Relaxed crystal structures

Ho3ScO6 (R-3), relaxed in r2SCAN:
{"group": "R-3", "cell": {"a": 9.386, "c": 10.886}, "sites": [["Ho", "18f", 0.0412, 0.2669, 0.2057], ["Sc", "3a", 0, 0, 0], ["Sc", "3b", 0, 0, 0.5], ["O", "18f", 0.027, 0.2102, 0.4032], ["O", "18f", 0.0279, 0.1859, 0.8788]]}

NaScO2 (R-3m), relaxed in r2SCAN:
{"group": "R-3m", "cell": {"a": 3.156, "c": 16.187}, "sites": [["Na", "3a", 0, 0, 0], ["Sc", "3b", 0, 0, 0.5], ["O", "6c", 0, 0, 0.2349]]}
